Relaxed structures from a DFT study of O at the (21-31) twin boundary in hcp Ru

They can include metastable forms and reference structures, such as a clean host or a free molecule. Learned potentials proposed many of the starting structures, and made any amorphous part.

A periodic cell (ORu168), relaxed in r2SCAN with the first 24 atoms held:
169
Lattice="8.6692 6.1701 0 -6.474 6.1701 0 0 0 24.8674" pbc="T T T"
Ru -2.416 6.273 0.571
Ru 2.632 6.273 0.571
Ru 7.68 6.273 0.571
Ru -1.919 2.56 0.914
Ru 3.129 2.56 0.914
Ru 1.702 8.73 0.914
Ru -0.534 4.715 1.592
Ru 4.514 4.715 1.592
Ru 3.087 10.885 1.592
Ru 0.551 2.303 1.689
Ru -0.875 8.473 1.689
Ru 4.173 8.473 1.689
Ru -2.361 2.955 23.524
Ru 2.687 2.955 23.524
Ru -3.431 5.287 23.465
Ru 1.617 5.287 23.465
Ru 6.665 5.287 23.465
Ru 1.261 9.125 23.524
Ru 0.234 3.251 24.295
Ru -1.192 9.421 24.295
Ru 3.856 9.421 24.295
Ru -5.105 6.892 24.648
Ru -0.057 6.892 24.648
Ru 4.99 6.892 24.648
Ru -3.018 4.417 2.399
Ru 2.03 4.417 2.398
Ru 0.604 10.587 2.399
Ru -4.117 6.797 2.509
Ru 0.931 6.797 2.509
Ru 5.979 6.797 2.509
Ru -0.162 0.368 3.258
Ru -1.588 6.538 3.258
Ru 3.461 6.538 3.258
Ru -1.244 2.768 3.473
Ru 3.803 2.766 3.473
Ru 2.377 8.938 3.473
Ru 1.276 2.475 4.155
Ru -0.15 8.644 4.156
Ru 4.897 8.645 4.155
Ru -4.863 4.879 4.256
Ru 0.184 4.878 4.254
Ru 5.233 4.878 4.253
Ru -2.341 4.592 4.988
Ru 2.708 4.591 4.987
Ru 1.281 10.761 4.989
Ru -3.406 6.988 5.134
Ru 1.642 6.988 5.135
Ru 6.691 6.988 5.133
Ru 0.544 0.532 5.852
Ru -0.885 6.7 5.852
Ru 4.165 6.701 5.85
Ru -0.534 2.951 6.011
Ru -1.96 9.12 6.014
Ru 3.089 9.122 6.014
Ru 1.995 2.641 6.728
Ru 0.57 8.812 6.726
Ru 5.616 8.814 6.727
Ru -4.138 5.062 6.879
Ru 0.912 5.065 6.871
Ru 5.961 5.061 6.874
Ru -1.615 4.777 7.623
Ru 3.441 4.781 7.613
Ru 2.014 10.947 7.619
Ru 2.386 7.178 7.749
Ru 7.433 7.172 7.744
Ru -2.664 7.171 7.753
Ru -5.194 6.879 8.477
Ru -0.151 6.883 8.47
Ru 4.9 6.884 8.469
Ru 0.184 3.123 8.587
Ru -1.236 9.297 8.586
Ru 3.809 9.301 8.594
Ru -2.315 2.831 9.269
Ru 2.74 2.84 9.27
Ru 1.316 9.004 9.275
Ru -3.451 5.227 9.542
Ru 1.606 5.227 9.504
Ru 6.66 5.216 9.518
Ru -0.939 4.938 10.24
Ru 4.13 4.939 10.239
Ru -0.551 1.147 10.317
Ru -1.978 7.308 10.343
Ru 2.696 11.096 10.277
Ru 3.082 7.309 10.35
Ru 0.946 3.345 11.024
Ru 0.56 7.085 11.03
Ru 5.622 7.082 11.028
Ru -4.484 7.156 11.05
Ru -0.484 9.428 11.067
Ru 4.562 9.412 11.073
Ru -1.637 2.957 11.843
Ru 3.461 2.988 11.827
Ru 1.971 9.103 11.853
Ru 7.224 5.429 12.2
Ru -2.828 5.465 12.211
Ru 2.225 5.465 12.215
O 1.263 1.57 12.898
Ru -5.584 5.789 13.018
Ru -0.426 5.998 12.998
Ru 4.619 6.029 13.01
Ru 0.509 3.549 13.383
Ru -0.903 9.735 13.371
Ru 4.174 9.689 13.353
Ru -2.288 7.608 14.049
Ru 2.734 7.587 14.041
Ru -0.958 1.437 14.062
Ru -1.968 3.856 14.121
Ru 3.106 3.862 14.115
Ru 1.66 9.995 14.127
Ru 0.172 7.879 14.844
Ru 1.649 1.756 14.903
Ru 1.265 5.503 14.946
Ru 5.229 7.877 14.868
Ru -3.764 5.494 14.966
Ru 6.313 5.503 14.965
Ru -1.256 5.781 15.706
Ru 3.787 5.781 15.711
Ru 2.351 11.943 15.713
Ru -0.19 3.391 15.936
Ru -1.6 9.55 15.924
Ru 3.451 9.552 15.926
Ru -2.702 3.684 16.609
Ru 2.347 3.665 16.599
Ru 0.927 9.851 16.602
Ru -3.027 7.443 16.714
Ru 2.017 7.446 16.706
Ru 7.065 7.45 16.718
Ru 0.917 1.564 17.447
Ru -0.501 7.739 17.443
Ru 4.54 7.741 17.446
Ru -4.492 5.341 17.588
Ru 0.563 5.345 17.582
Ru 5.606 5.345 17.586
Ru -1.967 5.638 18.304
Ru 3.084 5.643 18.306
Ru 1.653 11.808 18.308
Ru -0.888 3.217 18.471
Ru 4.159 3.221 18.464
Ru 2.732 9.39 18.465
Ru -3.42 3.532 19.179
Ru 1.629 3.533 19.177
Ru 0.201 9.702 19.177
Ru -3.763 7.287 19.327
Ru 1.285 7.284 19.327
Ru 6.333 7.286 19.331
Ru 0.183 1.402 20.085
Ru -1.241 7.573 20.074
Ru 3.805 7.572 20.077
Ru -5.235 5.182 20.203
Ru -0.187 5.181 20.203
Ru 4.86 5.181 20.204
Ru -2.703 5.479 20.919
Ru 2.345 5.477 20.92
Ru 7.392 5.478 20.922
Ru -1.617 3.063 21.042
Ru 3.433 3.061 21.038
Ru 2.006 9.232 21.039
Ru 0.881 3.361 21.725
Ru -0.544 9.531 21.723
Ru 4.502 9.531 21.724
Ru -4.456 7.153 21.977
Ru 0.591 7.154 21.973
Ru 5.637 7.154 21.976
Ru -0.5 1.27 22.705
Ru -1.926 7.44 22.705
Ru 3.121 7.44 22.706
Ru -0.887 5.056 22.801
Ru 4.16 5.055 22.802
Ru 2.734 11.225 22.802

A periodic cell (ORu168), relaxed in r2SCAN with the first 24 atoms held:
169
Lattice="8.6692 6.1701 0 -6.474 6.1701 0 0 0 24.8674" pbc="T T T"
Ru -2.416 6.273 0.571
Ru 2.632 6.273 0.571
Ru 7.68 6.273 0.571
Ru -1.919 2.56 0.914
Ru 3.129 2.56 0.914
Ru 1.702 8.73 0.914
Ru -0.534 4.715 1.592
Ru 4.514 4.715 1.592
Ru 3.087 10.885 1.592
Ru 0.551 2.303 1.689
Ru -0.875 8.473 1.689
Ru 4.173 8.473 1.689
Ru -2.361 2.955 23.524
Ru 2.687 2.955 23.524
Ru -3.431 5.287 23.465
Ru 1.617 5.287 23.465
Ru 6.665 5.287 23.465
Ru 1.261 9.125 23.524
Ru 0.234 3.251 24.295
Ru -1.192 9.421 24.295
Ru 3.856 9.421 24.295
Ru -5.105 6.892 24.648
Ru -0.057 6.892 24.648
Ru 4.99 6.892 24.648
Ru -3.018 4.413 2.397
Ru 2.03 4.413 2.399
Ru 0.604 10.582 2.398
Ru -4.117 6.792 2.507
Ru 0.93 6.793 2.509
Ru 5.979 6.793 2.51
Ru -0.163 0.363 3.253
Ru -1.588 6.532 3.258
Ru 3.459 6.533 3.257
Ru -1.247 2.76 3.47
Ru 3.801 2.759 3.473
Ru 2.375 8.929 3.472
Ru 1.273 2.466 4.157
Ru -4.864 4.87 4.25
Ru -0.152 8.635 4.156
Ru 4.895 8.636 4.155
Ru 0.183 4.869 4.254
Ru 5.23 4.869 4.252
Ru -2.343 4.58 4.988
Ru 2.705 4.581 4.989
Ru 1.28 10.75 4.987
Ru -3.407 6.977 5.132
Ru 1.641 6.978 5.132
Ru 6.688 6.977 5.128
Ru 0.543 0.517 5.848
Ru 4.162 6.687 5.849
Ru -0.885 6.686 5.853
Ru -0.534 2.936 6.016
Ru -1.964 9.109 6.014
Ru 3.084 9.107 6.014
Ru 1.994 2.628 6.726
Ru 0.566 8.799 6.726
Ru 5.616 8.797 6.725
Ru -4.137 5.045 6.873
Ru 0.911 5.043 6.877
Ru 5.96 5.046 6.875
Ru -1.615 4.759 7.621
Ru 3.438 4.764 7.618
Ru 2.008 10.935 7.622
Ru -2.669 7.156 7.748
Ru 2.382 7.162 7.745
Ru 7.423 7.153 7.735
Ru -5.204 6.856 8.46
Ru -0.149 6.866 8.467
Ru 4.897 6.864 8.466
Ru 0.181 3.117 8.588
Ru -1.238 9.281 8.586
Ru 3.803 9.274 8.581
Ru -2.317 2.795 9.269
Ru 2.742 2.818 9.277
Ru 1.302 8.987 9.273
Ru -3.445 5.184 9.5
Ru 1.601 5.193 9.517
Ru 6.655 5.212 9.521
Ru 4.116 4.917 10.247
Ru -0.936 4.917 10.254
Ru -1.956 7.293 10.331
Ru 3.071 7.293 10.34
Ru 2.7 11.071 10.263
Ru -0.568 1.146 10.373
Ru -4.429 7.067 10.955
Ru 0.568 7.064 11.027
Ru 5.592 7.067 11.044
Ru 0.946 3.28 11.068
Ru -0.491 9.412 11.069
Ru 4.525 9.403 11.061
Ru 3.432 2.937 11.85
Ru -1.748 2.998 11.866
Ru 1.957 9.086 11.865
O 0.46 1.418 12.146
Ru 2.248 5.448 12.214
Ru 7.234 5.395 12.202
Ru -2.808 5.48 12.211
Ru 4.615 6.04 13.019
Ru -0.438 6.074 13.001
Ru -5.501 5.913 13.136
Ru 0.516 3.645 13.388
Ru -0.905 9.748 13.37
Ru 4.18 9.701 13.353
Ru -2.321 7.613 14.043
Ru -0.918 1.469 14.06
Ru -1.965 3.891 14.142
Ru 3.087 3.856 14.122
Ru 2.74 7.616 14.051
Ru 1.685 10.035 14.124
Ru 1.604 1.737 14.883
Ru 1.268 5.533 14.943
Ru 0.174 7.91 14.856
Ru 5.228 7.906 14.869
Ru -3.759 5.518 15.001
Ru 6.316 5.528 14.96
Ru -1.254 5.811 15.719
Ru 3.788 5.798 15.708
Ru 2.364 11.972 15.709
Ru -0.176 3.407 15.931
Ru -1.6 9.576 15.924
Ru 3.458 9.57 15.929
Ru -2.692 3.698 16.617
Ru 2.355 3.698 16.604
Ru 0.93 9.867 16.597
Ru -3.027 7.47 16.714
Ru 2.019 7.467 16.71
Ru 7.072 7.466 16.707
Ru 0.921 1.587 17.448
Ru -0.503 7.761 17.444
Ru 4.544 7.755 17.447
Ru -4.489 5.358 17.592
Ru 0.564 5.363 17.586
Ru 5.61 5.358 17.583
Ru -1.963 5.655 18.305
Ru 3.085 5.654 18.305
Ru 1.654 11.822 18.314
Ru -0.885 3.233 18.476
Ru 4.163 3.237 18.469
Ru 2.733 9.405 18.466
Ru -3.418 3.546 19.182
Ru 1.631 3.545 19.178
Ru 0.205 9.716 19.178
Ru -3.761 7.298 19.33
Ru 1.287 7.299 19.327
Ru 6.334 7.299 19.331
Ru 0.186 1.411 20.079
Ru -1.241 7.584 20.077
Ru 3.807 7.583 20.076
Ru -5.233 5.191 20.208
Ru -0.185 5.191 20.203
Ru 4.862 5.192 20.204
Ru -2.701 5.487 20.922
Ru 2.346 5.488 20.921
Ru 7.394 5.487 20.922
Ru -1.614 3.069 21.041
Ru 3.433 3.071 21.039
Ru 2.007 9.24 21.04
Ru 0.883 3.368 21.724
Ru -0.543 9.538 21.724
Ru 4.504 9.537 21.726
Ru -4.456 7.158 21.975
Ru 0.591 7.159 21.975
Ru 5.639 7.158 21.975
Ru -0.499 1.274 22.708
Ru -1.926 7.445 22.704
Ru 3.122 7.444 22.705
Ru -0.887 5.059 22.803
Ru 4.16 5.059 22.803
Ru 2.733 11.228 22.804

A periodic cell (ORu168), relaxed in r2SCAN with the first 24 atoms held:
169
Lattice="8.6692 6.1701 0 -6.474 6.1701 0 0 0 24.8674" pbc="T T T"
Ru -2.416 6.273 0.571
Ru 2.632 6.273 0.571
Ru 7.68 6.273 0.571
Ru -1.919 2.56 0.914
Ru 3.129 2.56 0.914
Ru 1.702 8.73 0.914
Ru -0.534 4.715 1.592
Ru 4.514 4.715 1.592
Ru 3.087 10.885 1.592
Ru 0.551 2.303 1.689
Ru -0.875 8.473 1.689
Ru 4.173 8.473 1.689
Ru -2.361 2.955 23.524
Ru 2.687 2.955 23.524
Ru -3.431 5.287 23.465
Ru 1.617 5.287 23.465
Ru 6.665 5.287 23.465
Ru 1.261 9.125 23.524
Ru 0.234 3.251 24.295
Ru -1.192 9.421 24.295
Ru 3.856 9.421 24.295
Ru -5.105 6.892 24.648
Ru -0.057 6.892 24.648
Ru 4.99 6.892 24.648
Ru -3.019 4.411 2.397
Ru 2.029 4.411 2.398
Ru 0.602 10.581 2.397
Ru -4.12 6.79 2.507
Ru 0.929 6.791 2.507
Ru 5.976 6.79 2.508
Ru -0.165 0.36 3.255
Ru -1.59 6.53 3.256
Ru 3.457 6.53 3.256
Ru -1.25 2.755 3.472
Ru 3.799 2.755 3.473
Ru 2.373 8.925 3.473
Ru 1.271 2.462 4.155
Ru -0.156 8.63 4.156
Ru 4.891 8.63 4.157
Ru -4.868 4.865 4.251
Ru 0.179 4.864 4.252
Ru 5.227 4.865 4.253
Ru -2.346 4.576 4.985
Ru 2.702 4.575 4.987
Ru 1.276 10.745 4.988
Ru -3.413 6.972 5.13
Ru 1.636 6.97 5.131
Ru 6.683 6.972 5.132
Ru 0.534 0.511 5.848
Ru -0.89 6.68 5.846
Ru 4.157 6.681 5.852
Ru -0.544 2.931 6.009
Ru -1.968 9.101 6.013
Ru 3.08 9.1 6.014
Ru 1.985 2.618 6.725
Ru 0.563 8.789 6.723
Ru 5.61 8.789 6.724
Ru -4.143 5.038 6.87
Ru 0.906 5.036 6.871
Ru 5.953 5.038 6.873
Ru -1.62 4.75 7.624
Ru 3.43 4.75 7.621
Ru 2.002 10.925 7.618
Ru -2.675 7.143 7.745
Ru 2.375 7.147 7.748
Ru 7.419 7.149 7.747
Ru -5.212 6.846 8.463
Ru -0.157 6.85 8.459
Ru 4.889 6.85 8.468
Ru 0.183 3.103 8.601
Ru -1.245 9.266 8.578
Ru 3.803 9.267 8.585
Ru -2.322 2.801 9.278
Ru 2.74 2.794 9.266
Ru 1.293 8.98 9.273
Ru -3.454 5.176 9.512
Ru 1.593 5.173 9.516
Ru 6.636 5.186 9.52
Ru -0.942 4.906 10.246
Ru 2.68 11.064 10.249
Ru 4.1 4.901 10.253
Ru -1.974 7.292 10.334
Ru 3.075 7.287 10.335
Ru -0.564 1.102 10.354
Ru 0.901 3.2 11.023
Ru -4.495 7.016 10.985
Ru 5.598 7.047 11.034
Ru 0.574 7.079 10.984
Ru -0.513 9.413 11.073
Ru 4.533 9.393 11.078
Ru -1.686 2.938 11.839
Ru 3.373 2.864 11.859
Ru 1.948 9.089 11.859
Ru 7.294 5.445 12.202
Ru -2.807 5.482 12.228
Ru 2.252 5.495 12.173
Ru -5.491 6.004 13.009
Ru 4.641 6.058 13.039
Ru -0.472 6.224 12.967
Ru 0.233 3.869 13.248
O 1.895 2.791 13.267
Ru 4.123 9.752 13.348
Ru -0.829 9.731 13.36
Ru -0.935 1.448 14.004
Ru 2.734 7.611 14.027
Ru -2.069 3.856 14.149
Ru 3.255 3.95 14.127
Ru -2.275 7.631 14.107
Ru 1.676 10.041 14.136
Ru 1.623 1.663 14.865
Ru 0.193 7.94 14.887
Ru 5.203 7.919 14.855
Ru -3.779 5.53 14.974
Ru 6.341 5.549 14.968
Ru 1.279 5.572 14.96
Ru -1.261 5.8 15.723
Ru 3.8 5.829 15.734
Ru 2.372 11.998 15.694
Ru -0.162 3.407 15.867
Ru 3.455 9.591 15.938
Ru -1.578 9.597 15.958
Ru -2.684 3.711 16.624
Ru 2.356 3.718 16.59
Ru 0.936 9.88 16.618
Ru -3.038 7.475 16.721
Ru 2.028 7.477 16.711
Ru 7.074 7.481 16.7
Ru 0.923 1.606 17.448
Ru -0.496 7.757 17.454
Ru 4.552 7.771 17.455
Ru -4.489 5.372 17.593
Ru 0.569 5.358 17.575
Ru 5.62 5.378 17.596
Ru -1.956 5.657 18.3
Ru 3.09 5.659 18.304
Ru 1.661 11.834 18.303
Ru -0.874 3.241 18.463
Ru 4.166 3.239 18.471
Ru 2.739 9.414 18.473
Ru -3.412 3.552 19.182
Ru 1.635 3.553 19.171
Ru 0.208 9.722 19.181
Ru -3.757 7.307 19.332
Ru 1.293 7.302 19.329
Ru 6.342 7.307 19.332
Ru 0.19 1.42 20.08
Ru -1.236 7.587 20.079
Ru 3.812 7.588 20.078
Ru -5.231 5.198 20.206
Ru -0.183 5.196 20.201
Ru 4.866 5.197 20.207
Ru -2.699 5.491 20.923
Ru 2.35 5.491 20.922
Ru 7.398 5.492 20.923
Ru -1.61 3.076 21.039
Ru 3.435 3.074 21.041
Ru 2.01 9.243 21.041
Ru 0.885 3.371 21.724
Ru -0.542 9.54 21.725
Ru 4.506 9.542 21.725
Ru -4.454 7.161 21.976
Ru 0.593 7.16 21.974
Ru 5.641 7.161 21.974
Ru -0.497 1.277 22.702
Ru -1.923 7.445 22.706
Ru 3.123 7.445 22.705
Ru -0.886 5.06 22.802
Ru 4.161 5.061 22.803
Ru 2.735 11.231 22.804

A periodic cell (ORu168), relaxed in r2SCAN with the first 24 atoms held:
169
Lattice="8.6692 6.1701 0 -6.474 6.1701 0 0 0 24.8674" pbc="T T T"
Ru -2.416 6.273 0.571
Ru 2.632 6.273 0.571
Ru 7.68 6.273 0.571
Ru -1.919 2.56 0.914
Ru 3.129 2.56 0.914
Ru 1.702 8.73 0.914
Ru -0.534 4.715 1.592
Ru 4.514 4.715 1.592
Ru 3.087 10.885 1.592
Ru 0.551 2.303 1.689
Ru -0.875 8.473 1.689
Ru 4.173 8.473 1.689
Ru -2.361 2.955 23.524
Ru 2.687 2.955 23.524
Ru -3.431 5.287 23.465
Ru 1.617 5.287 23.465
Ru 6.665 5.287 23.465
Ru 1.261 9.125 23.524
Ru 0.234 3.251 24.295
Ru -1.192 9.421 24.295
Ru 3.856 9.421 24.295
Ru -5.105 6.892 24.648
Ru -0.057 6.892 24.648
Ru 4.99 6.892 24.648
Ru -3.021 4.412 2.391
Ru 2.03 4.413 2.393
Ru 0.601 10.582 2.394
Ru -4.121 6.792 2.503
Ru 0.928 6.792 2.503
Ru 5.976 6.792 2.504
Ru -1.591 6.532 3.244
Ru -0.165 0.362 3.251
Ru 3.456 6.531 3.251
Ru -1.251 2.753 3.465
Ru 3.8 2.758 3.469
Ru 2.371 8.927 3.47
Ru 1.272 2.462 4.148
Ru -4.872 4.865 4.241
Ru 0.178 4.867 4.242
Ru 5.229 4.867 4.248
Ru -0.156 8.635 4.152
Ru 4.89 8.632 4.151
Ru -2.351 4.574 4.962
Ru 2.703 4.58 4.98
Ru 1.276 10.75 4.98
Ru -3.414 6.972 5.114
Ru 1.636 6.977 5.128
Ru 6.681 6.973 5.125
Ru 0.536 0.511 5.841
Ru -0.889 6.683 5.838
Ru 4.157 6.686 5.845
Ru -0.54 2.932 5.996
Ru -1.962 9.109 6.006
Ru 3.079 9.107 6.007
Ru 1.993 2.627 6.706
Ru 0.566 8.804 6.724
Ru 5.608 8.791 6.714
Ru -4.145 5.044 6.864
Ru 0.913 5.04 6.858
Ru 5.957 5.05 6.863
Ru -1.622 4.757 7.583
Ru 3.428 4.763 7.617
Ru 2.002 10.932 7.61
Ru 7.416 7.147 7.742
Ru -2.676 7.158 7.725
Ru 2.377 7.154 7.74
Ru -0.135 6.862 8.414
Ru 0.192 3.076 8.548
Ru 4.881 6.85 8.462
Ru -5.212 6.858 8.454
Ru -1.257 9.264 8.592
Ru 3.792 9.269 8.583
Ru -2.326 2.815 9.252
Ru 2.704 2.819 9.262
Ru 1.293 8.975 9.288
Ru -3.485 5.186 9.47
Ru 1.608 5.19 9.511
Ru 6.64 5.203 9.508
Ru -0.955 4.791 10.056
Ru -2.007 7.378 10.222
Ru 2.685 11.093 10.244
Ru -0.552 1.13 10.341
Ru 4.093 4.924 10.272
Ru 3.078 7.299 10.351
Ru -4.506 7.07 11.013
Ru 5.612 7.068 11.018
Ru 0.63 7.157 11.034
Ru 0.897 3.234 11.081
Ru 4.543 9.418 11.071
Ru -0.511 9.461 11.088
O -1.066 6.117 11.518
Ru -1.694 2.941 11.863
Ru 3.363 2.933 11.867
Ru 1.979 9.139 11.856
Ru 2.235 5.475 12.224
Ru 7.29 5.477 12.221
Ru -2.93 5.47 12.389
Ru -5.474 6.037 13.03
Ru 4.62 6.044 13.014
Ru -0.412 6.032 13.332
Ru 0.533 3.576 13.364
Ru -0.909 9.746 13.366
Ru 4.14 9.779 13.37
Ru -0.888 1.447 14.041
Ru 2.733 7.602 14.028
Ru 3.092 3.876 14.142
Ru -2.32 7.66 14.128
Ru 1.663 10.025 14.133
Ru -1.936 3.842 14.161
Ru 1.597 1.751 14.864
Ru 0.181 7.936 14.91
Ru 5.222 7.915 14.851
Ru -3.772 5.535 14.967
Ru 1.326 5.524 15.046
Ru 6.33 5.537 14.955
Ru 3.819 5.81 15.72
Ru 2.369 11.975 15.708
Ru -1.258 5.81 15.755
Ru -0.162 3.41 15.948
Ru -1.591 9.587 15.946
Ru 3.454 9.581 15.933
Ru -2.691 3.707 16.622
Ru 2.365 3.696 16.63
Ru 0.939 9.881 16.626
Ru -3.032 7.464 16.741
Ru 2.035 7.475 16.729
Ru 7.069 7.468 16.711
Ru 0.919 1.589 17.455
Ru -0.498 7.763 17.468
Ru 4.55 7.764 17.45
Ru -4.486 5.362 17.606
Ru 0.568 5.361 17.614
Ru 5.616 5.371 17.599
Ru -1.968 5.654 18.341
Ru 3.092 5.657 18.317
Ru 1.662 11.827 18.314
Ru -0.884 3.238 18.479
Ru 4.167 3.237 18.483
Ru 2.742 9.41 18.48
Ru -3.415 3.546 19.19
Ru 1.635 3.547 19.191
Ru 0.211 9.719 19.187
Ru -3.76 7.303 19.343
Ru 1.292 7.301 19.34
Ru 6.338 7.302 19.333
Ru 0.187 1.415 20.084
Ru -1.238 7.584 20.09
Ru 3.811 7.585 20.082
Ru -5.232 5.196 20.212
Ru -0.182 5.193 20.22
Ru 4.867 5.194 20.212
Ru -2.7 5.489 20.931
Ru 2.35 5.488 20.927
Ru 7.397 5.49 20.927
Ru -1.612 3.071 21.048
Ru 3.437 3.071 21.049
Ru 2.01 9.242 21.047
Ru 0.884 3.368 21.731
Ru -0.542 9.54 21.73
Ru 4.505 9.54 21.73
Ru -4.456 7.159 21.982
Ru 0.594 7.159 21.981
Ru 5.641 7.16 21.978
Ru -0.499 1.275 22.71
Ru -1.925 7.444 22.714
Ru 3.123 7.445 22.71
Ru -0.887 5.059 22.811
Ru 4.161 5.06 22.807
Ru 2.734 11.23 22.808

A periodic cell (ORu168), relaxed in r2SCAN with the first 24 atoms held:
169
Lattice="8.6692 6.1701 0 -6.474 6.1701 0 0 0 24.8674" pbc="T T T"
Ru -2.416 6.273 0.571
Ru 2.632 6.273 0.571
Ru 7.68 6.273 0.571
Ru -1.919 2.56 0.914
Ru 3.129 2.56 0.914
Ru 1.702 8.73 0.914
Ru -0.534 4.715 1.592
Ru 4.514 4.715 1.592
Ru 3.087 10.885 1.592
Ru 0.551 2.303 1.689
Ru -0.875 8.473 1.689
Ru 4.173 8.473 1.689
Ru -2.361 2.955 23.524
Ru 2.687 2.955 23.524
Ru -3.431 5.287 23.465
Ru 1.617 5.287 23.465
Ru 6.665 5.287 23.465
Ru 1.261 9.125 23.524
Ru 0.234 3.251 24.295
Ru -1.192 9.421 24.295
Ru 3.856 9.421 24.295
Ru -5.105 6.892 24.648
Ru -0.057 6.892 24.648
Ru 4.99 6.892 24.648
Ru -3.016 4.41 2.395
Ru 2.032 4.41 2.393
Ru 0.605 10.58 2.396
Ru -4.115 6.79 2.505
Ru 0.933 6.789 2.504
Ru 5.98 6.791 2.506
Ru -0.159 0.358 3.252
Ru -1.585 6.528 3.251
Ru 3.464 6.528 3.252
Ru -1.243 2.753 3.47
Ru 3.805 2.754 3.47
Ru 2.38 8.924 3.471
Ru 1.279 2.457 4.152
Ru -4.86 4.863 4.245
Ru 0.188 4.862 4.244
Ru 5.237 4.862 4.25
Ru -0.147 8.628 4.152
Ru 4.901 8.629 4.151
Ru -2.336 4.573 4.979
Ru 2.713 4.573 4.979
Ru 1.286 10.742 4.984
Ru -3.401 6.97 5.127
Ru 1.648 6.969 5.124
Ru 6.693 6.967 5.127
Ru 0.547 0.508 5.841
Ru -0.876 6.678 5.837
Ru 4.171 6.676 5.846
Ru -0.529 2.929 6.007
Ru -1.951 9.096 6.008
Ru 3.093 9.099 6.008
Ru 2.004 2.619 6.717
Ru 0.58 8.785 6.719
Ru 5.625 8.788 6.716
Ru -4.13 5.036 6.865
Ru 0.922 5.033 6.859
Ru 5.974 5.029 6.867
Ru 3.454 4.741 7.608
Ru -1.606 4.754 7.612
Ru 2.018 10.923 7.615
Ru -2.662 7.139 7.732
Ru 2.395 7.142 7.738
Ru 7.437 7.145 7.741
Ru -0.143 6.842 8.451
Ru 4.916 6.847 8.45
Ru -5.195 6.851 8.454
Ru 0.2 3.096 8.572
Ru -1.226 9.243 8.583
Ru 3.821 9.275 8.574
Ru -2.303 2.806 9.26
Ru 2.753 2.789 9.274
Ru 1.324 8.968 9.277
Ru -3.449 5.18 9.495
Ru 1.621 5.174 9.479
Ru 6.665 5.177 9.519
Ru -0.923 4.893 10.212
Ru 4.143 4.905 10.214
Ru -0.54 1.116 10.34
Ru 3.124 7.29 10.305
Ru 2.697 11.072 10.251
Ru -1.954 7.286 10.355
Ru 0.63 7.063 10.934
Ru 0.928 3.227 11.048
Ru -4.498 7.058 10.995
Ru 5.637 7.053 11.016
Ru -0.49 9.396 11.082
Ru 4.557 9.384 11.065
Ru -1.666 2.93 11.851
Ru 3.37 2.915 11.866
Ru 1.979 9.079 11.858
Ru 2.398 5.502 12.092
Ru -2.967 5.422 12.189
Ru 7.307 5.44 12.204
Ru -0.853 6.432 12.796
Ru -5.504 6.068 13.018
Ru 4.672 6.097 13.024
O 0.731 5.382 13.221
Ru 0.557 3.403 13.335
Ru -0.925 9.763 13.351
Ru 4.109 9.772 13.361
Ru 2.746 7.625 14.05
Ru -0.93 1.446 14.062
Ru -1.949 3.89 14.095
Ru 3.094 3.936 14.131
Ru -2.428 7.734 14.135
Ru 1.651 10.034 14.128
Ru 1.565 1.738 14.899
Ru 5.22 7.941 14.863
Ru 0.141 7.961 14.884
Ru -3.792 5.54 14.958
Ru 6.311 5.532 14.969
Ru 1.31 5.566 15.099
Ru -1.289 5.842 15.72
Ru 3.798 5.829 15.74
Ru 2.345 11.979 15.715
Ru -0.198 3.431 15.942
Ru -1.63 9.599 15.935
Ru 3.438 9.593 15.93
Ru -2.705 3.718 16.597
Ru 2.335 3.718 16.622
Ru 0.913 9.867 16.614
Ru 2.005 7.486 16.707
Ru 7.053 7.48 16.717
Ru -3.053 7.477 16.755
Ru -0.517 7.766 17.449
Ru 0.902 1.601 17.461
Ru 4.535 7.779 17.452
Ru -4.497 5.376 17.587
Ru 0.544 5.367 17.602
Ru 5.607 5.38 17.6
Ru -1.974 5.662 18.31
Ru 3.08 5.669 18.316
Ru 1.649 11.835 18.31
Ru -0.899 3.248 18.469
Ru 4.154 3.248 18.478
Ru 2.726 9.422 18.481
Ru -3.424 3.559 19.179
Ru 1.621 3.554 19.188
Ru 0.197 9.726 19.186
Ru -3.772 7.307 19.341
Ru 1.279 7.311 19.337
Ru 6.326 7.308 19.334
Ru 0.176 1.421 20.085
Ru -1.249 7.591 20.084
Ru 3.799 7.592 20.08
Ru -5.24 5.199 20.208
Ru -0.195 5.199 20.217
Ru 4.856 5.2 20.212
Ru -2.708 5.494 20.926
Ru 2.342 5.494 20.926
Ru 7.389 5.493 20.924
Ru -1.621 3.079 21.044
Ru 3.428 3.078 21.045
Ru 2.002 9.244 21.043
Ru 0.877 3.37 21.729
Ru -0.548 9.542 21.728
Ru 4.5 9.544 21.726
Ru -4.461 7.162 21.979
Ru 0.588 7.162 21.978
Ru 5.635 7.163 21.977
Ru -0.502 1.277 22.708
Ru -1.929 7.446 22.707
Ru 3.12 7.447 22.707
Ru -0.89 5.061 22.806
Ru 4.159 5.062 22.807
Ru 2.733 11.232 22.807
